Relaxed point defects in TiTeSe3Li3Na (P212121)

Each is one defect in a periodic cell, named by the atoms that it adds and removes. Nearby atoms may have rearranged, and its site needn't be the most stable one. Unless it was free, the lattice is the bulk crystal's, which may come from another functional.

One Se vacancy (Li24Na8Se23Te8Ti8, charge +2), loosely relaxed in r2SCAN+rVV10:
71
Lattice="0 8.5368 -6.9682 0 8.5368 6.9682 15.01 0 0" pbc="T T T"
Se 12.464 8.486 -6.717
Na 7.74 8.275 -5.208
Li 1.388 6.634 -4.475
Ti 1.272 11.311 -4.493
Te 2.59 9.189 -4.242
Li 12.324 8.632 -4.029
Se 13.96 6.691 -3.66
Se 14.077 10.924 -3.726
Te 10.04 12.42 -3.488
Se 6.526 10.396 -3.376
Se 6.241 6.125 -3.254
Se 9.943 8.355 -3.252
Li 5.02 8.363 -2.916
Li 4.841 3.941 -2.805
Li 4.908 12.424 -2.761
Li 8.728 6.235 -2.629
Ti 8.798 10.326 -2.578
Na 0.192 4.724 -1.852
Na 0.131 8.809 -1.757
Na 14.936 12.887 -1.669
Ti 6.204 6.081 -0.885
Ti 6.24 14.595 -0.893
Li 6.319 2.005 -0.79
Li 6.268 10.485 -0.8
Li 9.887 4.137 -0.662
Li 9.91 12.608 -0.681
Li 10.191 8.209 -0.631
Se 8.81 1.865 -0.218
Se 8.752 10.383 -0.196
Se 5.093 12.645 -0.161
Se 5.039 4.128 -0.15
Te 12.575 4.629 -0.122
Se 8.45 6.181 -0.059
Se 8.509 14.667 -0.148
Te 4.884 8.165 -0.033
Se 0.929 15.044 -0.03
Se 12.691 8.671 0.064
Te 5.141 16.736 0.068
Te 12.455 13.026 0.182
Se 1.094 6.54 0.27
Se 1.268 10.835 0.328
Li 2.695 13.013 0.647
Li 12.918 2.225 0.915
Ti 13.765 6.716 0.867
Li 2.386 8.66 0.912
Li 13.8 10.772 0.933
Ti 13.734 15.133 0.927
Li 3.577 5.781 1.085
Na 7.418 4.001 1.743
Na 7.419 12.569 1.726
Na 7.54 8.327 1.765
Li 12.187 8.877 2.667
Ti 1.28 10.983 2.714
Li 12.545 4.474 2.758
Li 1.087 6.565 2.877
Li 12.617 13.016 3.025
Se 13.595 6.677 3.239
Se 2.447 12.968 3.299
Se 14.035 10.928 3.511
Te 10.009 12.489 3.5
Se 2.409 4.48 3.561
Se 9.882 8.396 3.613
Se 6.498 10.469 3.601
Se 6.183 6.126 3.682
Te 2.428 8.858 3.756
Li 8.727 6.209 4.227
Li 5.132 8.414 4.206
Ti 8.789 10.381 4.357
Na 14.531 8.592 5.153
Li 10.106 8.166 6.207
Li 2.534 8.385 6.64

One Se vacancy (Li24Na8Se23Te8Ti8, charge +1, atomic moments summing to 0.8 μB), loosely relaxed in r2SCAN+rVV10:
71
Lattice="0 8.5368 -6.9682 0 8.5368 6.9682 15.01 0 0" pbc="T T T"
Se 12.547 8.699 -6.802
Li 2.508 8.581 -6.351
Na 7.639 8.259 -5.207
Li 1.229 6.585 -4.353
Li 12.266 8.85 -4.128
Ti 1.358 11.071 -4.067
Se 13.763 6.722 -3.708
Te 2.59 8.838 -3.572
Se 14.01 10.936 -3.608
Te 10.014 12.412 -3.455
Se 6.501 10.383 -3.363
Se 6.265 6.067 -3.268
Se 9.909 8.347 -3.284
Li 4.817 3.892 -2.841
Li 5.138 8.298 -2.801
Li 4.838 12.441 -2.786
Li 8.753 6.186 -2.658
Ti 8.774 10.314 -2.575
Na 0.085 4.71 -1.876
Na 0.085 13.119 -1.759
Na 14.932 8.813 -1.733
Li 6.304 1.924 -0.85
Ti 6.245 5.996 -0.891
Ti 6.231 14.581 -0.883
Li 6.233 10.446 -0.783
Li 9.923 4.052 -0.68
Li 10.165 8.172 -0.664
Li 9.897 12.578 -0.632
Se 8.773 1.82 -0.23
Se 5.079 4.044 -0.197
Se 8.728 10.341 -0.187
Se 5.077 12.628 -0.164
Te 12.544 4.596 -0.063
Se 8.501 6.105 -0.078
Se 8.497 14.657 -0.09
Te 4.935 8.068 0.041
Te 12.492 13.173 -0.001
Se 0.967 15.233 0.045
Te 5.052 16.716 -0.009
Se 0.992 6.698 0.1
Se 12.577 8.696 0.129
Se 1.227 10.983 0.225
Li 2.376 8.778 0.711
Li 2.696 13.136 0.667
Ti 13.715 6.739 0.845
Li 13.745 10.853 0.826
Li 13.538 2.297 0.887
Li 3.361 5.592 0.867
Ti 13.71 15.283 0.875
Na 7.417 3.946 1.735
Na 7.408 12.518 1.719
Na 7.593 8.229 1.774
Ti 1.258 11.02 2.619
Li 1.155 6.636 2.69
Li 12.245 8.889 2.734
Li 12.55 4.456 2.796
Li 12.585 13.017 2.819
Se 2.518 4.584 3.229
Se 13.677 6.68 3.226
Se 2.412 12.982 3.304
Se 14.001 10.949 3.418
Te 10.026 12.435 3.47
Se 9.919 8.343 3.645
Te 2.461 8.929 3.559
Se 6.514 10.393 3.556
Se 6.256 6.082 3.702
Li 5.093 8.331 4.137
Li 8.749 6.186 4.306
Ti 8.792 10.318 4.348
Na 14.708 8.643 5.076
Li 10.157 8.161 6.262

One Te vacancy (Li24Na8Se24Te7Ti8, charge +2), loosely relaxed in r2SCAN+rVV10:
71
Lattice="0 8.5368 -6.9682 0 8.5368 6.9682 15.01 0 0" pbc="T T T"
Se 12.56 8.6 -6.776
Te 4.997 8.354 -6.742
Na 7.748 8.442 -5.225
Ti 1.444 10.927 -4.514
Li 1.213 6.255 -4.41
Li 12.249 8.721 -4.19
Se 13.858 6.67 -3.681
Se 14.3 10.729 -3.629
Se 6.499 10.564 -3.406
Te 10.023 12.579 -3.421
Se 6.279 6.16 -3.268
Se 9.923 8.495 -3.242
Li 5.343 8.423 -2.869
Li 4.892 3.987 -2.784
Li 4.988 12.622 -2.758
Li 8.752 6.321 -2.636
Ti 8.779 10.472 -2.565
Na 0.068 4.496 -1.775
Na 0.14 12.95 -1.718
Na 14.768 8.67 -1.577
Ti 6.207 6.165 -0.885
Li 6.318 2.058 -0.775
Li 6.247 10.616 -0.812
Ti 6.202 14.769 -0.798
Li 9.892 4.217 -0.663
Li 10.092 8.306 -0.623
Li 9.902 12.735 -0.605
Se 8.802 1.96 -0.208
Se 5.101 4.195 -0.162
Se 8.721 10.505 -0.183
Se 5.081 12.77 -0.16
Se 8.457 6.272 -0.058
Te 4.902 8.306 -0.148
Se 8.48 14.801 -0.059
Te 12.52 4.44 0.047
Te 12.544 13.099 0.032
Se 1.336 2.404 0.15
Se 0.955 6.576 0.112
Se 1.024 15.151 0.084
Se 12.521 8.553 0.227
Se 1.218 10.813 0.255
Li 2.749 4.683 0.578
Li 2.708 12.977 0.694
Li 13.826 2.154 0.768
Li 2.396 8.586 0.755
Ti 13.675 6.589 0.913
Li 13.7 10.737 0.867
Ti 13.752 15.204 0.881
Na 7.435 4.128 1.726
Na 7.418 12.632 1.747
Na 7.527 8.403 1.775
Ti 1.241 10.889 2.645
Li 1.177 6.483 2.678
Li 12.604 4.277 2.848
Li 12.254 8.76 2.808
Li 12.612 12.97 2.861
Se 2.482 4.299 3.243
Se 13.715 6.514 3.297
Se 2.438 12.818 3.347
Se 13.99 10.858 3.424
Te 10.027 12.574 3.498
Te 2.442 8.756 3.576
Se 6.504 10.528 3.61
Se 9.89 8.47 3.654
Se 6.201 6.3 3.779
Li 8.709 6.339 4.332
Li 5.099 8.54 4.28
Ti 8.798 10.458 4.371
Na 14.645 8.595 5.112
Li 10.146 8.291 6.25
Li 2.477 8.615 6.401

One Li vacancy (Li23Na8Se24Te8Ti8, charge -1), loosely relaxed in r2SCAN+rVV10:
71
Lattice="0 8.5368 -6.9682 0 8.5368 6.9682 15.01 0 0" pbc="T T T"
Se 12.588 8.55 -6.81
Li 2.416 8.598 -6.304
Na 7.668 8.349 -5.217
Ti 1.259 10.873 -4.36
Li 1.25 6.455 -4.326
Li 12.37 8.745 -4.179
Se 13.775 6.557 -3.713
Se 13.975 10.781 -3.572
Te 2.484 8.749 -3.5
Se 6.602 10.437 -3.477
Te 9.979 12.594 -3.511
Se 6.275 6.235 -3.261
Se 10.007 8.45 -3.282
Li 5.115 8.488 -2.872
Li 4.865 4.065 -2.839
Li 8.746 6.361 -2.624
Ti 8.819 10.427 -2.644
Na 0.094 12.922 -1.778
Na 0.123 4.39 -1.75
Na 14.907 8.671 -1.735
Li 6.214 10.771 -0.979
Ti 6.201 6.226 -0.877
Ti 6.222 14.724 -0.884
Li 6.28 2.106 -0.81
Li 10.148 8.318 -0.662
Li 9.878 12.733 -0.709
Li 9.864 4.212 -0.598
Se 8.733 10.498 -0.252
Se 8.771 1.953 -0.213
Se 5.042 4.255 -0.213
Se 8.466 6.271 -0.057
Te 5.027 8.378 -0.062
Se 8.533 14.81 -0.101
Te 12.508 4.496 0.009
Se 5.128 12.825 -0.023
Te 12.499 13.003 0.01
Te 5.033 16.873 -0.003
Se 0.99 6.528 0.085
Se 0.994 15.058 0.069
Se 1.221 2.286 0.206
Se 12.588 8.57 0.176
Se 1.249 10.831 0.213
Li 2.418 8.592 0.637
Li 2.655 4.445 0.729
Li 2.7 13.014 0.66
Li 13.75 2.177 0.825
Li 13.78 10.715 0.826
Ti 13.729 6.603 0.878
Ti 13.732 15.122 0.866
Na 7.442 12.677 1.721
Na 7.58 8.404 1.778
Na 7.192 4.209 1.886
Ti 1.296 10.859 2.6
Li 1.243 6.417 2.664
Li 12.596 4.325 2.836
Li 12.361 8.758 2.799
Li 12.626 12.857 2.822
Se 2.39 4.261 3.318
Se 13.758 6.576 3.265
Se 2.42 12.832 3.304
Se 14.027 10.79 3.398
Te 2.517 8.747 3.453
Te 10.032 12.609 3.539
Se 9.954 8.522 3.642
Se 6.535 10.568 3.581
Se 6.28 6.312 3.721
Li 5.143 8.498 4.183
Li 8.738 6.381 4.307
Ti 8.807 10.48 4.371
Na 14.928 8.678 5.251
Li 10.157 8.296 6.266

One Ti vacancy (Li24Na8Se24Te8Ti7, charge -4), loosely relaxed in r2SCAN+rVV10:
71
Lattice="0 8.5368 -6.9682 0 8.5368 6.9682 15.01 0 0" pbc="T T T"
Li 2.272 8.771 -5.933
Na 7.532 8.339 -5.187
Li 1.418 11.169 -4.274
Li 1.254 6.517 -4.218
Li 12.385 9.005 -4.233
Se 13.669 6.703 -3.712
Se 13.782 10.908 -3.541
Te 9.982 12.577 -3.47
Se 9.893 8.509 -3.361
Se 6.484 10.494 -3.412
Se 6.352 6.171 -3.259
Te 2.494 8.717 -3.231
Se 2.43 13.208 -3.093
Li 4.736 12.632 -2.867
Li 5.02 8.343 -2.79
Li 4.772 4.059 -2.725
Li 8.832 6.312 -2.663
Ti 8.754 10.465 -2.636
Na 14.731 8.89 -1.886
Na 14.875 12.988 -1.941
Na 0.569 4.279 -1.513
Ti 6.344 6.136 -0.863
Li 6.224 10.556 -0.855
Ti 6.251 14.711 -0.868
Li 6.241 2.021 -0.799
Li 10.178 8.328 -0.743
Li 9.896 12.711 -0.669
Li 10.01 4.141 -0.616
Li 2.577 13.172 -0.602
Li 2.409 8.785 -0.358
Se 8.758 1.921 -0.189
Se 8.719 10.484 -0.242
Se 5.201 4.228 -0.147
Te 12.613 4.506 -0.118
Se 8.643 6.237 -0.084
Se 5.176 12.738 -0.14
Se 0.843 6.768 -0.029
Te 5.127 8.216 0.048
Se 8.533 14.801 -0.044
Te 4.933 16.771 -0.031
Se 12.613 0.173 0.113
Se 1.408 2.27 0.138
Se 1.172 11.008 0.058
Te 12.424 13.128 0.075
Se 12.457 8.71 0.197
Se 0.921 15.16 0.154
Ti 13.671 6.718 0.79
Li 13.767 10.817 0.76
Ti 13.687 15.269 0.879
Li 14.129 2.213 0.965
Na 7.414 4.111 1.74
Na 7.696 8.343 1.78
Na 7.413 12.62 1.762
Ti 1.366 10.975 2.432
Li 1.349 6.368 2.502
Li 12.637 4.341 2.663
Li 12.475 8.853 2.809
Li 12.74 12.931 2.89
Te 2.577 8.83 3.112
Se 13.736 6.645 3.172
Se 2.511 12.886 3.206
Se 14.109 10.856 3.32
Te 10.049 12.511 3.507
Se 6.545 10.47 3.599
Se 6.361 6.232 3.713
Se 9.987 8.479 3.697
Li 5.009 8.384 4.127
Li 8.801 6.343 4.367
Ti 8.806 10.422 4.395
Na 0.255 8.906 5.318
Li 10.246 8.296 6.344

One Ti vacancy (Li24Na8Se24Te8Ti7, charge -3, atomic moments summing to 0.6 μB), loosely relaxed in r2SCAN+rVV10:
71
Lattice="0 8.5368 -6.9682 0 8.5368 6.9682 15.01 0 0" pbc="T T T"
Se 12.556 8.58 -6.8
Li 2.442 8.225 -6.373
Na 7.632 8.465 -5.277
Li 1.172 6.382 -4.275
Li 12.383 8.895 -4.144
Li 1.228 11.207 -4.105
Se 13.673 6.64 -3.66
Te 2.443 8.715 -3.685
Te 9.983 12.687 -3.576
Se 6.488 10.632 -3.513
Se 6.345 6.316 -3.37
Se 9.893 8.603 -3.401
Se 13.745 10.818 -3.422
Li 5.009 8.527 -3.021
Se 2.369 13.107 -3.022
Li 4.861 4.179 -2.864
Li 4.736 12.765 -2.905
Li 8.807 6.433 -2.714
Ti 8.753 10.572 -2.716
Na 14.933 8.819 -1.843
Na 14.788 12.901 -1.831
Na 0.799 4.083 -1.177
Ti 6.287 6.298 -0.973
Li 6.225 10.705 -0.956
Ti 6.307 14.812 -0.951
Li 6.269 2.202 -0.88
Li 10.18 8.451 -0.783
Li 9.916 12.806 -0.793
Li 10.05 4.282 -0.623
Li 2.576 12.982 -0.566
Se 8.773 2.054 -0.257
Se 5.151 4.381 -0.263
Se 8.713 10.601 -0.324
Se 8.577 6.376 -0.153
Te 5.007 8.394 -0.157
Se 5.196 12.875 -0.18
Se 8.585 14.895 -0.156
Te 12.728 4.37 -0.109
Te 5.082 16.91 -0.103
Se 0.95 6.678 0.033
Se 0.82 14.899 0.123
Se 12.515 8.576 0.17
Se 1.24 10.841 0.231
Te 12.375 12.944 0.21
Se 1.44 1.88 0.44
Li 2.39 8.629 0.645
Ti 13.727 6.609 0.799
Li 13.792 10.676 0.847
Ti 13.608 15.115 0.936
Li 14.057 2.007 1.094
Na 7.378 4.251 1.647
Na 7.609 8.489 1.676
Na 7.478 12.74 1.668
Li 1.319 6.307 2.622
Ti 1.33 10.905 2.61
Li 12.65 4.244 2.683
Li 12.444 8.739 2.778
Li 12.77 12.849 3.056
Se 13.729 6.554 3.185
Te 2.535 8.754 3.409
Se 14.081 10.734 3.446
Se 2.447 12.829 3.398
Se 6.546 10.626 3.511
Te 10.05 12.656 3.503
Se 6.342 6.34 3.627
Se 9.968 8.608 3.6
Li 5.122 8.541 4.08
Li 8.807 6.459 4.24
Ti 8.81 10.558 4.327
Na 0.034 8.698 5.404
Li 10.215 8.413 6.24

One interstitial Se atom (Li24Na8Se25Te8Ti8, charge -2), loosely relaxed in r2SCAN+rVV10:
73
Lattice="0 8.5368 -6.9682 0 8.5368 6.9682 15.01 0 0" pbc="T T T"
Se 12.58 8.572 -6.734
Li 2.424 8.574 -6.348
Na 7.586 8.405 -5.192
Li 1.296 6.456 -4.354
Ti 1.339 10.9 -4.4
Li 12.38 8.781 -4.069
Se 13.85 6.617 -3.689
Te 2.563 8.758 -3.569
Se 14.07 10.852 -3.638
Se 6.053 6.223 -3.303
Se 6.519 10.512 -3.338
Te 10.061 12.364 -3.307
Se 9.908 8.365 -3.243
Li 4.802 3.951 -2.817
Li 4.866 12.597 -2.835
Li 5.094 8.516 -2.749
Li 8.511 6.343 -2.611
Ti 8.785 10.313 -2.482
Na 14.99 13.053 -1.882
Na 0.354 4.38 -1.82
Na 0.053 8.657 -1.779
Ti 5.909 6.15 -0.905
Ti 6.318 14.737 -0.915
Li 6.228 2.106 -0.815
Li 6.263 10.587 -0.76
Li 10.438 8.194 -0.502
Li 9.901 12.638 -0.54
Te 12.781 4.214 -0.392
Li 10.096 4.44 -0.404
Se 4.872 4.132 -0.188
Se 8.112 6.146 -0.16
Se 5.137 12.794 -0.216
Se 8.705 2.1 -0.105
Se 12.829 8.88 -0.131
Se 8.743 10.401 -0.097
Se 8.566 14.815 -0.075
Te 5.04 16.823 -0.083
Se 0.826 6.502 0.037
Te 4.918 8.356 0.048
Se 0.996 15.071 0.045
Se 1.384 10.852 0.136
Te 12.495 13.05 0.122
Se 1.346 2.271 0.192
Li 2.274 8.463 0.598
Li 2.683 13.043 0.589
Li 2.507 4.62 0.652
Li 13.884 2.131 0.788
Ti 13.285 6.652 0.817
Li 13.938 10.839 0.763
Ti 13.744 15.154 0.907
Se 10.916 6.504 1.399
Na 7.377 4.071 1.746
Na 7.704 8.332 1.775
Na 7.367 12.695 1.768
Li 12.489 4.395 2.507
Li 1.125 6.458 2.51
Ti 1.381 10.842 2.52
Li 12.191 8.713 2.568
Li 12.669 12.889 3.074
Se 13.81 6.604 3.243
Se 2.502 12.844 3.188
Se 2.44 4.351 3.291
Se 14.137 10.786 3.294
Te 2.527 8.705 3.428
Te 9.962 12.72 3.531
Se 6.503 10.548 3.582
Se 6.4 6.214 3.669
Se 9.943 8.69 3.868
Li 5.15 8.438 4.054
Li 8.973 6.336 4.261
Ti 8.759 10.626 4.471
Na 14.858 8.63 5.142
Li 10.142 8.477 6.415

One interstitial Se atom (Li24Na8Se25Te8Ti8, charge -1, atomic moments summing to 0.6 μB), loosely relaxed in r2SCAN+rVV10:
73
Lattice="0 8.5368 -6.9682 0 8.5368 6.9682 15.01 0 0" pbc="T T T"
Se 12.561 8.643 -6.772
Li 2.42 8.688 -6.325
Na 7.642 8.333 -5.191
Li 1.299 6.56 -4.391
Ti 1.295 10.976 -4.366
Li 12.323 8.834 -4.114
Se 13.845 6.704 -3.703
Se 14.02 10.918 -3.586
Te 2.517 8.856 -3.528
Se 6.522 10.442 -3.357
Se 6.103 6.14 -3.31
Te 10.038 12.356 -3.29
Se 9.933 8.322 -3.205
Li 4.814 3.882 -2.825
Li 5.081 8.424 -2.821
Li 4.839 12.52 -2.828
Li 8.559 6.267 -2.616
Ti 8.776 10.274 -2.48
Na 0.451 4.568 -1.891
Na 0.021 13.081 -1.814
Na 14.964 8.768 -1.724
Ti 5.929 6.087 -0.917
Ti 6.263 14.675 -0.893
Li 6.274 2.02 -0.829
Li 6.231 10.507 -0.783
Li 10.01 4.245 -0.593
Li 10.38 8.108 -0.499
Li 9.878 12.579 -0.513
Te 12.858 4.303 -0.422
Se 8.773 1.952 -0.203
Se 4.91 4.055 -0.198
Se 5.11 12.712 -0.21
Se 8.136 6.12 -0.14
Se 8.707 10.339 -0.097
Se 8.527 14.745 -0.081
Te 4.861 8.263 -0.014
Se 0.994 15.17 0.031
Te 5.024 16.775 -0.031
Se 0.872 6.58 0.074
Se 12.747 8.925 0.121
Se 1.335 10.928 0.144
Te 12.477 13.14 0.082
Se 1.272 2.377 0.222
Li 2.686 13.132 0.548
Li 2.276 8.588 0.629
Li 2.572 4.649 0.689
Li 13.909 10.959 0.819
Li 13.827 2.164 0.869
Ti 13.472 6.736 0.875
Ti 13.74 15.238 0.886
Se 11.104 6.022 1.071
Na 7.391 4.005 1.737
Na 7.541 8.277 1.742
Na 7.361 12.619 1.75
Ti 1.39 10.954 2.528
Li 1.161 6.555 2.584
Li 12.531 4.469 2.687
Li 12.378 8.959 2.759
Li 12.649 12.997 2.989
Se 2.544 12.948 3.143
Se 2.412 4.419 3.318
Se 13.789 6.731 3.291
Te 2.534 8.825 3.44
Se 14.154 10.944 3.366
Te 9.975 12.581 3.496
Se 6.522 10.458 3.57
Se 6.318 6.16 3.688
Se 9.95 8.493 3.674
Li 5.117 8.391 4.124
Li 8.84 6.254 4.295
Ti 8.8 10.452 4.372
Na 14.919 8.786 5.214
Li 10.171 8.293 6.283

One interstitial Te atom (Li24Na8Se24Te9Ti8, charge -2), loosely relaxed in r2SCAN+rVV10:
73
Lattice="0 8.5368 -6.9682 0 8.5368 6.9682 15.01 0 0" pbc="T T T"
Se 12.583 8.576 -6.727
Li 2.444 8.576 -6.338
Na 7.537 8.412 -5.195
Li 1.291 6.461 -4.35
Ti 1.34 10.89 -4.387
Li 12.351 8.771 -4.075
Se 13.842 6.611 -3.681
Te 2.556 8.755 -3.561
Se 14.075 10.832 -3.607
Te 9.967 4.209 -3.436
Se 5.965 6.218 -3.377
Se 6.505 10.531 -3.357
Se 9.889 8.343 -3.252
Te 10.133 12.296 -3.238
Li 4.797 3.887 -2.87
Li 4.896 12.609 -2.86
Li 5.094 8.537 -2.758
Li 8.427 6.339 -2.679
Ti 8.767 10.294 -2.482
Na 0.338 4.38 -1.811
Na 0.044 8.661 -1.782
Na 0.032 13.022 -1.85
Ti 5.785 6.119 -0.974
Ti 6.347 14.74 -0.936
Li 6.227 2.106 -0.837
Li 6.248 10.581 -0.769
Li 10.453 8.333 -0.604
Li 10.063 4.417 -0.481
Li 9.884 12.617 -0.502
Te 12.782 4.23 -0.317
Se 7.977 6.059 -0.276
Se 4.798 4.077 -0.249
Se 5.146 12.804 -0.242
Se 8.689 2.122 -0.078
Se 12.864 8.863 -0.06
Se 8.723 10.385 -0.092
Se 8.58 14.82 -0.067
Te 5.036 16.814 -0.131
Te 4.906 8.361 0.037
Se 0.849 6.505 0.051
Se 1.374 10.861 0.141
Te 12.501 13.059 0.101
Se 1.004 15.077 0.053
Se 1.325 2.259 0.204
Li 2.293 8.492 0.603
Li 2.705 13.047 0.592
Li 2.508 4.587 0.66
Li 13.88 2.116 0.822
Ti 13.391 6.648 0.849
Li 13.938 10.869 0.779
Ti 13.752 15.162 0.912
Te 10.688 6.523 1.446
Na 7.422 4.081 1.748
Na 7.758 8.281 1.736
Na 7.366 12.693 1.771
Li 1.168 6.464 2.539
Ti 1.372 10.846 2.527
Li 12.551 4.35 2.568
Li 12.266 8.789 2.631
Li 12.649 12.898 3.025
Se 2.48 12.846 3.189
Se 2.448 4.343 3.294
Se 13.835 6.607 3.261
Se 14.126 10.809 3.316
Te 2.526 8.733 3.437
Se 6.461 6.207 3.646
Se 6.538 10.517 3.559
Li 5.177 8.419 3.996
Se 10.04 8.761 3.978
Li 9.071 6.349 4.224
Ti 8.781 10.652 4.49
Na 14.871 8.662 5.185
Li 10.117 8.514 6.499

One interstitial Ti atom (Li24Na8Se24Te8Ti9, charge +4), loosely relaxed in r2SCAN+rVV10:
73
Lattice="0 8.5368 -6.9682 0 8.5368 6.9682 15.01 0 0" pbc="T T T"
Se 12.555 8.601 -6.843
Li 2.391 8.65 -6.321
Na 7.636 8.096 -5.106
Ti 1.246 10.899 -4.37
Li 1.201 6.502 -4.284
Li 12.345 8.844 -4.251
Se 13.666 6.543 -3.742
Se 13.969 10.827 -3.571
Te 2.483 8.8 -3.497
Se 6.537 10.279 -3.402
Li 12.553 12.918 -3.264
Se 6.295 6.037 -3.233
Se 10.003 8.316 -3.113
Te 10.147 3.973 -2.856
Li 5.038 8.254 -2.892
Li 4.712 3.908 -2.849
Ti 8.778 10.342 -2.666
Li 4.613 12.562 -2.615
Li 8.691 6.262 -2.529
Li 11.956 6.81 -1.9
Na 0.143 4.35 -1.806
Na 14.98 8.749 -1.711
Na 0.305 12.891 -1.671
Ti 6.131 6.027 -0.869
Li 6.2 10.535 -0.854
Ti 6.21 14.632 -0.824
Li 6.126 2.004 -0.729
Li 9.937 12.733 -0.604
Li 10.051 8.487 -0.448
Se 8.71 10.575 -0.294
Se 4.909 4.133 -0.209
Te 12.529 13.011 -0.17
Se 5.086 12.67 -0.088
Se 8.531 14.695 -0.111
Se 8.713 1.85 -0.029
Ti 9.858 4.051 0.039
Te 12.461 4.438 -0.022
Te 5 8.169 -0.042
Se 8.509 6.087 0.069
Se 0.869 6.531 0.125
Se 12.517 8.507 0.11
Se 0.944 15.122 0.105
Te 5.032 16.74 0.118
Se 1.199 2.334 0.202
Se 1.284 10.832 0.195
Li 2.541 4.517 0.697
Li 2.397 8.602 0.687
Li 13.804 10.707 0.743
Li 2.673 13.064 0.729
Ti 13.682 15.161 0.807
Li 13.795 2.116 0.859
Ti 13.681 6.621 0.997
Na 7.411 12.569 1.758
Na 6.832 4.062 1.944
Na 7.418 8.316 1.912
Ti 1.265 10.891 2.582
Li 12.603 12.795 2.646
Li 1.226 6.505 2.731
Li 12.309 8.832 2.862
Te 9.892 3.887 2.963
Se 2.386 4.34 3.271
Se 13.705 6.661 3.344
Se 13.967 10.804 3.33
Se 2.364 12.88 3.3
Te 2.508 8.802 3.479
Se 9.864 8.426 3.659
Se 6.535 10.485 3.673
Se 6.155 6.166 3.754
Li 8.669 6.208 4.239
Li 5.028 8.394 4.286
Ti 8.755 10.34 4.482
Na 14.93 8.767 5.257
Li 10.255 8.018 6.269

One interstitial Ti atom (Li24Na8Se24Te8Ti9, charge +3, atomic moments summing to 0.9 μB), loosely relaxed in r2SCAN+rVV10:
73
Lattice="0 8.5368 -6.9682 0 8.5368 6.9682 15.01 0 0" pbc="T T T"
Se 12.55 8.615 -6.811
Li 2.387 8.649 -6.312
Na 7.63 8.106 -5.113
Li 1.199 6.498 -4.295
Ti 1.255 10.889 -4.335
Li 12.339 8.839 -4.207
Se 13.681 6.554 -3.721
Te 2.488 8.779 -3.488
Se 13.987 10.808 -3.519
Se 6.516 10.301 -3.379
Se 6.262 6.047 -3.226
Se 9.999 8.311 -3.113
Te 10.154 4.036 -2.909
Li 5.049 8.273 -2.857
Li 4.722 3.892 -2.85
Ti 8.777 10.343 -2.657
Li 4.668 12.508 -2.63
Li 8.656 6.286 -2.503
Li 11.924 6.675 -1.881
Na 0.12 4.363 -1.786
Na 14.971 8.706 -1.705
Na 0.238 12.913 -1.68
Ti 6.101 6.027 -0.856
Li 9.934 12.751 -0.866
Li 6.229 10.519 -0.824
Ti 6.208 14.627 -0.829
Li 6.154 1.976 -0.733
Li 10.053 8.466 -0.459
Se 8.744 10.582 -0.284
Se 4.911 4.104 -0.197
Ti 9.815 4.042 -0.096
Se 5.101 12.656 -0.081
Te 12.497 13.035 -0.127
Se 8.528 14.691 -0.132
Se 8.697 1.792 -0.03
Te 12.502 4.436 0.028
Te 4.971 8.176 -0.015
Se 8.444 6.106 0.077
Se 0.914 6.528 0.14
Se 12.528 8.488 0.104
Se 0.94 15.123 0.104
Te 5.016 16.723 0.109
Se 1.195 2.334 0.239
Se 1.268 10.836 0.192
Li 2.557 4.509 0.73
Li 2.381 8.607 0.701
Li 13.777 10.712 0.738
Li 2.677 13.057 0.711
Ti 13.674 15.167 0.824
Li 13.784 2.139 0.905
Ti 13.703 6.601 0.988
Na 7.486 12.575 1.755
Na 6.918 4.055 1.925
Na 7.43 8.333 1.914
Ti 1.254 10.896 2.581
Li 1.239 6.506 2.741
Li 12.597 12.816 2.665
Li 12.31 8.814 2.844
Te 9.877 3.905 3.068
Se 2.391 4.33 3.318
Se 13.733 6.663 3.348
Se 13.964 10.809 3.33
Se 2.358 12.881 3.299
Li 12.571 4.381 3.419
Te 2.503 8.815 3.494
Se 6.14 6.158 3.749
Se 9.88 8.464 3.666
Se 6.541 10.5 3.671
Li 8.663 6.253 4.221
Li 5.044 8.405 4.275
Ti 8.77 10.385 4.507
Na 14.923 8.769 5.261
Li 10.231 8.057 6.267

Se in place of one Na atom (Li24Na7Se25Te8Ti8, charge +1), loosely relaxed in r2SCAN+rVV10:
72
Lattice="0 8.5368 -6.9682 0 8.5368 6.9682 15.01 0 0" pbc="T T T"
Te 5.025 8.455 -6.756
Na 7.685 8.438 -5.049
Ti 1.585 10.853 -4.689
Te 3.005 8.572 -4.468
Li 1.051 6.522 -4.376
Li 12.222 8.511 -4.327
Se 13.575 6.368 -3.957
Se 14.243 10.553 -3.846
Se 2.31 4.47 -3.494
Te 9.854 12.628 -3.395
Se 6.458 10.568 -3.261
Se 6.26 6.267 -3.186
Se 9.916 8.553 -3.182
Li 4.78 4.11 -2.754
Li 5.136 8.494 -2.673
Se 0.952 9.348 -2.65
Li 4.846 12.592 -2.648
Li 8.757 6.365 -2.544
Ti 8.737 10.503 -2.478
Na 14.763 4.545 -1.805
Na 0.426 12.769 -1.826
Ti 6.2 6.229 -0.799
Li 6.291 2.21 -0.748
Li 6.222 10.612 -0.678
Ti 6.171 14.752 -0.691
Li 10.089 8.332 -0.557
Li 9.906 12.754 -0.557
Li 9.968 4.206 -0.486
Te 12.634 12.776 -0.335
Se 8.734 1.97 -0.119
Se 1.28 2.42 -0.07
Se 5.053 4.269 -0.125
Se 8.711 10.536 -0.092
Se 8.453 6.272 0.027
Se 5.051 12.799 -0.007
Se 8.448 14.815 0.039
Se 0.961 15.059 -0.049
Se 12.5 16.961 0.021
Se 0.887 6.564 0.085
Te 4.896 8.313 0.059
Se 12.468 8.392 0.263
Li 2.599 4.681 0.41
Se 1.407 10.978 0.393
Te 12.532 4.217 0.499
Li 13.887 1.892 0.573
Ti 13.678 14.977 0.645
Li 2.254 8.611 0.7
Li 13.904 10.458 0.693
Li 2.654 13.177 0.886
Ti 13.686 6.515 0.985
Na 7.3 4.152 1.821
Na 7.546 8.438 1.827
Na 7.432 12.67 1.862
Li 12.487 12.67 2.453
Li 1.271 6.449 2.626
Ti 1.269 10.987 2.74
Li 12.265 8.693 2.821
Se 2.595 4.295 3.069
Se 13.959 10.806 3.319
Li 12.525 4.465 3.423
Se 13.84 6.591 3.369
Te 2.46 8.779 3.555
Te 10.051 12.601 3.644
Se 9.847 8.503 3.725
Se 6.48 10.582 3.678
Se 6.143 6.298 3.91
Li 5.049 8.576 4.209
Li 8.647 6.387 4.424
Ti 8.77 10.488 4.458
Na 14.711 8.671 5.085
Li 10.066 8.317 6.315
Li 2.372 8.651 6.441
